Relaxed structures from a DFT study of the aqueous equilibrium [In(H3SiO4)(H2O)5]²⁺ ⇌ [In(H3SiO4)(OH)(H2O)4]⁺ + H⁺; ligand, in any protonation state: silicate

They can include metastable forms and fragments. Learned potentials proposed many of the starting structures.

A dissolved species (13 H, 1 In, 9 O and 1 Si atoms, charge +2, singlet), relaxed in B3LYP-D4 in a continuum of water:
24
pbc="F F F"
In -0.002 -0.695 -0.683
O -2.133 2.911 1.518
Si -0.952 1.828 1.199
O -1.273 0.766 0.05
O 0.356 2.706 0.691
O -0.564 0.944 2.548
O -1.537 -2.299 -0.717
O -0.55 -0.315 -2.796
O 1.451 -2.164 -1.459
O 1.67 0.797 -0.784
O 0.484 -1.312 1.41
H 0.213 -0.593 2.037
H -1.641 -2.771 -1.561
H 1.4 -3.043 -1.044
H 0.739 3.397 1.253
H -0.862 0.591 -2.969
H 1.413 1.612 -0.283
H -2.961 2.608 1.921
H -0.296 1.39 3.367
H 2.513 0.496 -0.404
H 0.155 -0.487 -3.444
H -1.431 -2.984 -0.033
H 2.384 -1.889 -1.397
H 1.423 -1.495 1.58

A dissolved species (15 H, 1 In, 10 O and 1 Si atoms, charge +2, singlet), relaxed in B3LYP-D4 in a continuum of water:
27
pbc="F F F"
In -0.822 -0.168 -0.076
O 0.64 -0.106 1.378
Si 2.21 0.143 1.245
O 2.399 1.66 0.601
O 3.067 -0.014 2.63
O 2.81 -0.997 0.205
O 0.212 1.702 -1.083
O -2.345 -0.756 1.571
O 0.704 -1.139 -1.567
O -2.315 -0.23 -1.695
O -1.906 1.762 0.526
O -1.064 -2.45 -0.075
H -2.351 -0.14 2.323
H -1.692 2.478 -0.096
H -1.934 -2.808 0.167
H -2.138 -0.896 -2.383
H 0.861 -0.637 -2.383
H 3.288 2.001 0.418
H 1.069 1.875 -0.624
H 2.955 0.645 3.333
H 3.751 -1.001 -0.028
H -2.876 1.715 0.571
H -3.267 -0.796 1.265
H 0.427 1.608 -2.025
H -2.45 0.615 -2.161
H -0.818 -2.862 -0.919
H 1.582 -1.204 -1.119

A dissolved species (13 H, 1 In, 9 O and 1 Si atoms, charge +2, singlet), relaxed in B3LYP-D4 in a continuum of water:
24
pbc="F F F"
In 0.032 -0.648 -0.693
O -2.096 2.937 1.545
Si -0.915 1.857 1.212
O -1.239 0.806 0.054
O 0.391 2.74 0.71
O -0.525 0.961 2.553
O -1.492 -2.266 -0.723
O -0.448 -0.2 -2.81
O 1.492 -2.105 -1.48
O 1.696 0.849 -0.792
O 0.535 -1.276 1.394
H 0.254 -0.565 2.026
H -1.56 -2.769 -1.554
H 1.451 -2.983 -1.061
H 0.779 3.422 1.279
H -0.321 -0.935 -3.435
H 1.442 1.658 -0.279
H -2.921 2.629 1.95
H -0.251 1.398 3.373
H 2.542 0.543 -0.423
H -1.349 0.135 -2.964
H -1.397 -2.927 -0.015
H 2.422 -1.823 -1.426
H 1.479 -1.438 1.558

A dissolved species (13 H, 1 In, 9 O and 1 Si atoms, charge +2, singlet), relaxed in B3LYP-D4 in a continuum of water:
24
pbc="F F F"
In -0.947 -0.053 -0.092
O 2.469 1.247 0.089
Si 2.272 -0.172 -0.75
O 0.758 -0.178 -1.26
O 3.415 -0.337 -1.906
O 2.446 -1.466 0.266
O -2.704 -0.032 1.247
O -2.002 -1.64 -1.214
O -1.974 1.476 -1.332
O -0.057 1.655 1.045
O -0.098 -1.588 1.299
H 3.308 1.445 0.531
H 3.552 0.378 -2.545
H 3.283 -1.622 0.729
H -3.027 0.857 1.481
H -2.586 -0.507 2.089
H -1.704 -1.742 -2.135
H -2.972 -1.557 -1.25
H -2.891 1.271 -1.584
H -1.994 2.367 -0.942
H -0.155 1.596 2.011
H 0.918 1.69 0.862
H -0.177 -1.377 2.245
H 0.868 -1.709 1.116

A dissolved species (13 H, 1 In, 9 O and 1 Si atoms, charge +2, singlet), relaxed in B3LYP-D4 in a continuum of water:
24
pbc="F F F"
In -0.887 -0.247 -0.294
O 2.072 -0.039 1.851
Si 1.544 1.389 1.191
O 1.95 2.661 2.132
O -0.017 1.195 0.91
O 2.267 1.649 -0.275
O -1.677 -1.771 -1.691
O 0.605 0.21 -1.903
O 0.371 -1.82 0.677
O -2.507 -0.807 1.113
O -2.367 1.143 -1.183
H 3.008 -0.164 2.073
H 1.725 2.648 3.075
H 3.228 1.749 -0.347
H -1.954 -2.604 -1.269
H -1.057 -2.022 -2.399
H 1.013 -0.568 -2.32
H 1.347 0.744 -1.518
H 0.778 -2.457 0.066
H 1.113 -1.384 1.171
H -3.409 -0.773 0.747
H -2.412 -1.685 1.522
H -2.055 2.062 -1.259
H -2.679 0.889 -2.069

A dissolved species with 12 outer waters (37 H, 1 In, 21 O and 1 Si atoms, charge +2, singlet), relaxed in B3LYP-D4 in a continuum of water:
60
pbc="F F F"
In -0.093 -0.089 -1.141
O -2.443 3.118 1.446
Si -1.25 2.058 1.106
O -1.428 1.26 -0.269
O 0.155 2.937 1.013
O -1.102 0.929 2.313
O -1.592 -1.602 -1.678
O -0.353 0.728 -3.155
O 1.539 -1.428 -1.819
O 1.586 1.353 -0.735
O 0.134 -1.027 0.92
H -0.286 -0.424 1.589
H -1.35 -2.08 -2.526
H 1.337 -2.401 -1.691
H 0.525 3.323 1.858
H -0.066 1.689 -3.247
H 1.323 1.983 -0.024
H -3.338 2.751 1.66
H -0.865 1.231 3.223
H 2.407 0.878 -0.458
H 0.159 0.201 -3.82
H -1.599 -2.316 -0.983
H 2.382 -1.218 -1.338
H 1.047 -1.226 1.255
O -1.135 -3.411 0.247
H -1.752 -3.918 0.828
H -0.734 -2.696 0.782
O -0.764 -3.021 -3.785
H -0.183 -3.545 -3.194
H -0.147 -2.412 -4.245
O -2.873 -4.897 1.752
H -3.653 -4.404 2.052
H -2.49 -5.265 2.565
O 1.013 3.874 3.362
H 1.969 3.791 3.503
H 0.603 3.219 3.972
O -0.377 1.907 4.766
H 0.124 1.304 5.338
H -1.113 2.222 5.317
O 0.776 -3.961 -1.604
H 0.113 -3.945 -0.87
H 1.397 -4.677 -1.404
O 0.225 4.699 -1.121
H 0.247 4.115 -0.327
H 0.978 5.3 -1.016
O 2.586 -1.626 1.942
H 2.723 -2.578 2.08
H 2.747 -1.216 2.807
O 1.107 -1.064 -4.549
H 1.6 -1.23 -3.718
H 1.767 -0.934 -5.246
O 3.545 -0.46 -0.312
H 4.502 -0.436 -0.465
H 3.399 -0.897 0.56
O 0.343 3.256 -3.426
H 1.255 3.321 -3.75
H 0.333 3.771 -2.577
O -4.889 2.111 2.039
H -4.872 1.575 2.847
H -5.199 1.501 1.35

A dissolved species with 12 outer waters (39 H, 1 In, 22 O and 1 Si atoms, charge +2, singlet), relaxed in B3LYP-D4 in a continuum of water:
63
pbc="F F F"
In -0.76 -0.546 -1.158
O -2.499 -2.179 1.861
Si -3.228 -0.948 1.047
O -2.676 -0.911 -0.455
O -4.846 -1.236 1.133
O -2.86 0.496 1.77
O -0.364 -2.752 -1.761
O 1.289 -0.221 -1.738
O 0.016 -1.772 0.83
O -0.481 1.053 0.583
O -1.375 1.532 -1.925
O -1.463 -0.892 -3.345
H -2.591 -2.232 2.852
H -5.451 -0.57 0.773
H -2.721 0.538 2.751
H 0.122 -3.328 -1.121
H 0.157 -2.78 -2.591
H 1.643 0.711 -1.606
H 1.938 -0.808 -1.238
H -0.799 -2.025 1.329
H 0.538 -1.195 1.437
H -1.333 1.011 1.087
H 0.221 0.772 1.23
H -0.889 2.322 -1.6
H -1.594 1.677 -2.872
H -0.711 -1.259 -3.862
H -1.767 -0.104 -3.852
O -2.272 0.564 4.411
H -1.321 0.803 4.534
H -2.772 1.16 4.989
O -2.742 -2.14 4.527
H -2.031 -2.605 4.994
H -2.544 -1.179 4.637
O 0.909 -4.259 0.161
H 0.788 -3.407 0.637
H 1.866 -4.358 0.042
O 3.137 -1.533 -0.39
H 3.423 -0.756 0.147
H 2.753 -2.155 0.247
O 1.365 0.092 2.264
H 2.228 0.441 1.943
H 1.17 0.473 3.149
O 3.965 3.154 -3.245
H 3.616 3.97 -3.638
H 4.053 2.543 -3.993
O 0.43 1.12 4.66
H 0.602 2.071 4.759
H 0.803 0.718 5.462
O 2.385 2.129 -1.248
H 1.673 2.774 -1.033
H 2.924 2.521 -1.977
O 3.572 0.88 0.864
H 3.226 1.443 0.126
H 4.411 1.275 1.144
O 0.093 3.428 -0.553
H -0.125 2.733 0.113
H -0.183 4.278 -0.179
O -2.145 1.49 -4.548
H -3.058 1.727 -4.774
H -1.601 1.801 -5.289
O 0.943 -1.97 -4.063
H 1.49 -1.308 -3.604
H 1.451 -2.269 -4.833

A dissolved species (12 H, 1 In, 9 O and 1 Si atoms, charge +1, singlet), relaxed in B3LYP-D4 in a continuum of water:
23
pbc="F F F"
In -0.716 -0.118 -1.003
O 0.399 -0.917 0.564
Si 1.294 -0.185 1.659
O 2.471 0.644 0.834
O 1.961 -1.16 2.795
O 0.321 0.87 2.483
O 1.138 1.125 -1.517
O 0.176 -1.77 -2.299
O -2.394 -1.531 -0.368
O -1.493 1.441 0.494
O -1.724 0.649 -2.612
H 1.777 1.119 -0.763
H 3.109 1.195 1.311
H -0.947 1.431 1.317
H -0.456 -2.193 -2.906
H 2.638 -1.799 2.525
H -2.658 0.772 -2.384
H -2.357 -1.767 0.575
H 0.574 -2.494 -1.786
H -3.291 -1.189 -0.518
H 0.694 1.465 3.151
H -1.467 2.353 0.16
H 0.952 2.058 -1.712

A dissolved species (12 H, 1 In, 9 O and 1 Si atoms, charge +1, singlet), relaxed in B3LYP-D4 in a continuum of water:
23
pbc="F F F"
In 0.863 0.601 -0.637
O 0.171 -1.095 0.353
Si -1.084 -1.267 1.319
O -2.417 -0.773 0.461
O -1.311 -2.773 1.922
O -0.848 -0.283 2.627
O 0.603 1.699 1.363
O 1.681 2.226 -1.581
O 2.954 0.018 0.037
O 1.102 -0.718 -2.492
O -1.309 1.119 -1.168
H -1.502 1.044 -2.117
H 3.66 0.239 -0.594
H 0.067 1.167 1.999
H 0.973 2.781 -1.941
H 1.012 -0.235 -3.332
H -1.536 -0.186 3.303
H -3.288 -0.747 0.887
H 0.164 2.562 1.291
H -1.917 0.488 -0.709
H -1.569 -3.485 1.316
H 3.062 -0.928 0.234
H 0.469 -1.454 -2.542

A dissolved species (12 H, 1 In, 9 O and 1 Si atoms, charge +1, singlet), relaxed in B3LYP-D4 in a continuum of water:
23
pbc="F F F"
In -0.406 1.02 0.541
O -0.408 -0.332 -1.041
Si 0.209 -1.798 -1.129
O -0.538 -2.722 0.023
O 1.828 -1.655 -0.787
O -0.017 -2.58 -2.55
O 1.769 0.429 0.985
O -2.578 1.466 0.034
O 0.264 2.594 -0.982
O -1.143 -0.73 1.829
O -0.532 2.388 2.06
H -0.258 -3.636 0.182
H 2.39 -2.444 -0.75
H 0.436 -2.253 -3.342
H 2.044 -0.304 0.381
H 2.404 1.151 0.85
H -2.86 2.378 0.216
H -2.809 1.299 -0.896
H 0.91 2.269 -1.632
H 0.669 3.378 -0.575
H -0.979 -1.596 1.383
H -0.727 -0.787 2.704
H 0.33 2.463 2.495

A dissolved species (12 H, 1 In, 9 O and 1 Si atoms, charge +1, singlet), relaxed in B3LYP-D4 in a continuum of water:
23
pbc="F F F"
In 0.455 0.013 -1.076
O 1.226 -0.11 0.873
Si 0.516 0.231 2.256
O -0.793 -0.786 2.375
O 1.455 0.122 3.594
O 0.007 1.805 2.188
O -1.406 -1.025 -0.276
O 1.962 0.765 -2.261
O 1.009 -2.136 -1.57
O -0.513 2.005 -0.51
O -0.893 0.116 -2.904
H -1.397 -0.72 3.13
H 1.786 -0.748 3.865
H -0.491 2.194 2.922
H -1.388 -1.038 0.715
H -2.239 -0.59 -0.525
H 2.682 1.086 -1.698
H 1.5 -2.232 -2.404
H 0.258 -2.751 -1.632
H -1.456 2.068 -0.737
H -0.455 2.142 0.467
H -1.43 -0.679 -3.065
H -0.397 0.269 -3.726

A dissolved species (14 H, 1 In, 10 O and 1 Si atoms, charge +1, singlet), relaxed in B3LYP-D4 in a continuum of water:
26
pbc="F F F"
In 0.789 -0.624 -0.035
O -0.46 0.79 -0.879
Si -1.638 1.66 -0.246
O -2.772 0.595 0.321
O -1.187 2.528 1.091
O -2.27 2.753 -1.292
O 2.451 1.027 0.213
O 0.531 0.511 2.078
O -1.214 -1.601 0.91
O -0.14 -2.232 -1.516
O 2.044 -0.492 -2.046
O 2.037 -1.987 0.844
H -3.525 0.928 0.832
H -0.718 3.367 0.962
H -2.411 2.487 -2.213
H 2.813 1.078 1.113
H 3.212 0.888 -0.374
H 0.073 -0.024 2.745
H -0.02 1.318 1.968
H -1.139 -1.813 1.854
H -1.934 -0.93 0.841
H -0.78 -2.756 -1.004
H 0.5 -2.87 -1.871
H 1.476 -0.454 -2.833
H 2.61 -1.271 -2.179
H 1.673 -2.876 0.716

A dissolved species (10 H, 1 In, 8 O and 1 Si atoms, charge +1, singlet), relaxed in B3LYP-D4 in a continuum of water:
20
pbc="F F F"
In -1.469 0.234 -0.111
O 1.934 -0.118 1.026
Si 1.507 -1.123 -0.219
O 1.852 -0.413 -1.675
O -0.083 -1.285 -0.165
O 2.36 -2.501 -0.012
O -0.227 1.559 1.169
O -2.324 -0.73 1.758
O -3.258 0.889 -0.779
O -0.469 1.037 -1.998
H 2.861 0.132 1.161
H 2.764 -0.178 -1.904
H 2.356 -3.17 -0.714
H -0.076 2.449 0.807
H 0.667 1.139 1.265
H -1.652 -1.131 2.336
H -2.844 -0.138 2.328
H -3.948 0.658 -0.138
H 0.451 0.687 -2.077
H -0.405 2.005 -2.056

A dissolved species (14 H, 1 In, 10 O and 1 Si atoms, charge +1, singlet), relaxed in B3LYP-D4 in a continuum of water:
26
pbc="F F F"
In 0.802 -0.658 -0.062
O -0.395 0.792 -0.92
Si -1.589 1.658 -0.318
O -2.106 2.706 -1.467
O -2.772 0.612 0.179
O -1.184 2.473 1.071
O 2.463 0.967 0.31
O 0.463 0.416 2.073
O -1.255 -1.627 0.769
O -0.085 -2.22 -1.614
O 2.139 -0.488 -2.011
O 1.992 -2.059 0.838
H -2.805 3.339 -1.243
H -3.506 0.942 0.72
H -0.668 3.291 0.99
H 2.75 1.014 1.236
H 3.269 0.822 -0.213
H -0.09 1.222 1.964
H -0.014 -0.138 2.71
H -1.225 -1.873 1.707
H -1.965 -0.948 0.691
H 0.56 -2.858 -1.96
H -0.749 -2.746 -1.137
H 1.608 -0.437 -2.823
H 2.715 -1.262 -2.134
H 1.646 -2.942 0.642

A dissolved species (12 H, 1 In, 9 O and 1 Si atoms, charge +1, singlet), relaxed in B3LYP-D4 in a continuum of water:
23
pbc="F F F"
In 0.114 0.726 -0.153
O -1.499 -3.161 -1.429
Si -1.315 -2.152 -0.121
O -1.413 -0.589 -0.595
O 0.064 -2.364 0.685
O -2.663 -2.597 0.742
O 1.837 2.083 0.244
O 0.224 -0.109 1.929
O -1.177 2.392 0.577
O 0.066 1.739 -2.135
O 1.619 -0.851 -0.679
H -0.873 -3.036 -2.157
H -2.764 -2.197 1.617
H 1.653 2.77 0.91
H 2.639 1.623 0.55
H 0.216 -1.101 1.665
H 1.062 0.062 2.389
H -1.145 2.535 1.539
H -1.011 3.261 0.171
H -0.237 1.173 -2.866
H 0.915 2.118 -2.424
H 2.506 -0.708 -0.31
H 1.181 -1.618 -0.147

A dissolved species with 12 outer waters (36 H, 1 In, 21 O and 1 Si atoms, charge +1, singlet), relaxed in B3LYP-D4 in a continuum of water:
59
pbc="F F F"
In 1.493 0.818 -0.459
O 0.659 -0.719 0.733
Si -0.496 -0.596 1.839
O -1.861 -0.056 1.049
O -0.827 -2.017 2.591
O -0.057 0.495 2.984
O 1.541 2.114 1.412
O 2.228 2.444 -1.588
O 3.531 0.078 0.005
O 1.46 -0.382 -2.331
O -0.648 1.569 -0.801
H -0.949 1.49 -1.755
H 4.186 0.644 -0.485
H 1.054 1.642 2.131
H 1.911 3.281 -1.216
H 1.418 0.234 -3.101
H -0.758 1.028 3.456
H -2.661 0.15 1.601
H 0.994 2.92 1.213
H -1.281 1.053 -0.247
H -1.007 -2.795 1.989
H 3.68 -0.871 -0.278
H 0.701 -1.022 -2.427
O -3.205 -1.945 4.065
H -3.015 -1.844 5.01
H -2.324 -2.029 3.634
O -0.106 4.024 0.431
H -0.497 3.283 -0.082
H -0.823 4.353 0.995
O -2.563 -1.998 -0.819
H -3.482 -1.953 -1.121
H -2.437 -1.239 -0.204
O 3.819 -2.488 -0.667
H 4.092 -2.59 -1.591
H 2.879 -2.805 -0.636
O -3.852 0.367 2.818
H -3.777 -0.483 3.327
H -4.79 0.489 2.608
O -2.002 1.88 4.18
H -2.788 1.493 3.729
H -1.995 2.816 3.928
O -1.263 -3.946 0.778
H -0.377 -3.87 0.359
H -1.844 -3.426 0.181
O -0.457 -2.218 -2.523
H -0.73 -2.52 -3.402
H -1.284 -2.111 -1.99
O 1.322 1.791 -3.969
H 1.718 2.205 -3.143
H 1.866 2.063 -4.722
O -1.319 1.426 -3.371
H -0.418 1.58 -3.745
H -1.532 0.509 -3.605
O 1.17 -3.111 -0.397
H 0.729 -3.001 -1.264
H 0.997 -2.239 0.052
O 4.854 1.996 -1.372
H 5.208 1.747 -2.239
H 3.914 2.289 -1.543

A dissolved species with 12 outer waters (38 H, 1 In, 22 O and 1 Si atoms, charge +1, singlet), relaxed in B3LYP-D4 in a continuum of water:
62
pbc="F F F"
In 0.465 -0.732 -0.479
O -0.897 0.597 -1.355
Si -2.011 1.548 -0.701
O -2.751 2.391 -1.888
O -3.063 0.616 0.156
O -1.328 2.585 0.408
O 2.241 0.678 -0.083
O 0.127 0.481 1.57
O -1.569 -1.653 0.622
O -0.327 -2.428 -1.905
O 1.655 -0.528 -2.471
O 1.534 -2.235 0.511
H -3.325 3.158 -1.623
H -3.643 1.032 0.851
H -0.446 2.961 0.129
H 2.53 0.667 0.869
H 3.056 0.427 -0.595
H -0.422 1.281 1.449
H -0.298 -0.06 2.272
H -1.378 -1.715 1.585
H -2.241 -0.934 0.535
H 0.435 -2.884 -2.323
H -0.878 -3.128 -1.48
H 1.053 -0.136 -3.153
H 1.913 -1.416 -2.812
H 1.023 -3.057 0.451
O -0.714 -1.516 3.247
H 0.239 -1.735 3.395
H -1.137 -1.471 4.117
O -4.597 1.853 1.991
H -4.183 2.749 1.98
H -4.456 1.519 2.89
O -2.064 -4.06 -0.544
H -2.031 -3.265 0.041
H -1.685 -4.78 -0.017
O 3.762 -2.764 -0.809
H 4.306 -3.403 -0.325
H 2.951 -2.591 -0.24
O 3.233 0.548 2.437
H 2.825 -0.282 2.785
H 2.907 1.252 3.017
O 4.572 -0.171 -1.181
H 4.384 -1.137 -1.089
H 4.661 -0.022 -2.135
O 1.98 -1.821 3.067
H 1.851 -2.034 2.09
H 2.508 -2.546 3.434
O -3.233 4.202 1.521
H -2.961 4.892 2.144
H -2.409 3.74 1.231
O 1.132 3.224 -0.434
H 1.654 3.853 0.086
H 1.589 2.356 -0.328
O -4.292 4.456 -1.021
H -3.972 4.533 -0.091
H -4.058 5.298 -1.439
O 2.144 -3.183 -2.949
H 2.511 -3.591 -3.747
H 2.848 -3.219 -2.256
O -0.255 0.731 -3.937
H -0.639 0.732 -3.019
H -0.825 0.139 -4.451
